Relaxed structures from a DFT study of Sn at the Σ9 (221)[1-10] symmetric tilt grain boundary in fcc Au

They can include metastable forms and reference structures, such as a clean host or a free molecule. Learned potentials proposed many of the starting structures, and made any amorphous part.

A slab (Au113Sn), relaxed in r2SCAN with the first 18 atoms held:
114
Lattice="8.7493 0 0 0 8.7493 0 0 0 38.35" pbc="T T F"
Au 0.727 2.721 17.349
Au 3.644 2.721 17.349
Au 6.56 2.721 17.349
Au 2.186 0.274 17.906
Au 5.102 0.274 17.906
Au 8.019 0.274 17.906
Au 0.727 6.65 18.566
Au 3.644 6.65 18.566
Au 6.56 6.65 18.566
Au 2.186 2.276 19.787
Au 5.102 2.276 19.787
Au 8.019 2.276 19.787
Au 0.727 4.649 20.447
Au 3.644 4.649 20.447
Au 6.56 4.649 20.447
Au 2.186 7.096 21.004
Au 5.102 7.096 21.004
Au 8.019 7.096 21.004
Au 0.681 6.401 6.5
Au 3.597 6.401 6.498
Au 6.513 6.4 6.498
Au 2.139 4.059 6.948
Au 7.972 4.059 6.948
Au 5.055 4.06 6.951
Au 0.681 1.774 7.595
Au 3.598 1.774 7.596
Au 6.514 1.774 7.598
Au 2.14 8.167 8.157
Au 5.056 8.167 8.158
Au 7.972 8.167 8.158
Au 0.682 5.651 9.168
Au 3.599 5.653 9.166
Au 6.515 5.654 9.167
Au 2.142 3.197 9.755
Au 5.058 3.197 9.755
Au 7.975 3.198 9.755
Au 0.687 0.749 10.354
Au 3.603 0.75 10.354
Au 6.52 0.749 10.356
Au 2.146 7.129 11.104
Au 5.062 7.13 11.103
Au 7.978 7.129 11.104
Au 0.696 4.64 11.824
Au 3.612 4.641 11.823
Au 6.528 4.641 11.823
Au 2.157 2.199 12.461
Au 5.074 2.199 12.46
Au 7.991 2.199 12.46
Au 0.7 8.528 13.151
Au 3.617 8.528 13.15
Au 6.534 8.528 13.152
Au 2.165 6.075 13.848
Au 5.082 6.076 13.847
Au 7.998 6.075 13.848
Au 0.711 3.662 14.57
Au 3.628 3.661 14.568
Au 6.545 3.661 14.569
Au 2.171 1.243 15.194
Au 5.087 1.243 15.194
Au 8.003 1.243 15.194
Au 0.716 7.522 15.86
Au 3.632 7.522 15.859
Au 6.549 7.522 15.86
Au 2.183 5.076 16.669
Au 5.098 5.076 16.669
Au 8.015 5.076 16.672
Au 0.724 0.701 21.675
Au 3.643 0.702 21.684
Au 6.56 0.702 21.684
Au 2.176 3.155 22.493
Au 5.094 3.155 22.49
Au 8.01 3.154 22.493
Au 0.715 5.629 23.163
Au 3.634 5.63 23.164
Au 6.549 5.631 23.163
Au 2.171 8.039 23.784
Au 5.09 8.04 23.792
Au 8.01 8.039 23.788
Au 0.713 1.709 24.497
Au 3.632 1.71 24.501
Au 6.543 1.71 24.502
Au 2.168 4.177 25.196
Au 5.082 4.17 25.197
Au 7.999 4.177 25.194
Au 0.709 6.587 25.934
Au 3.622 6.584 25.916
Au 6.544 6.585 25.911
Au 2.164 0.265 26.516
Au 5.085 0.268 26.533
Au 8.005 0.266 26.516
Au 0.703 2.785 27.22
Au 3.619 2.775 27.235
Au 6.534 2.775 27.235
Au 2.154 5.143 28.017
Au 5.08 5.133 28.01
Au 8.001 5.141 28.02
Au 3.61 7.583 28.624
Au 6.54 7.582 28.627
Au 0.7 7.63 28.708
Au 2.151 1.294 29.147
Au 7.995 1.293 29.146
Au 5.073 1.276 29.17
Au 3.6 3.738 30.192
Au 6.548 3.736 30.191
Au 0.701 3.758 30.216
Au 2.152 6.133 30.77
Au 5.072 6.07 30.767
Au 7.991 6.13 30.77
Au 3.643 8.37 31.442
Au 6.505 8.367 31.448
Au 2.131 1.912 31.838
Au 8.017 1.914 31.835
Au 5.074 1.978 31.844
Sn 0.697 8.221 32.035
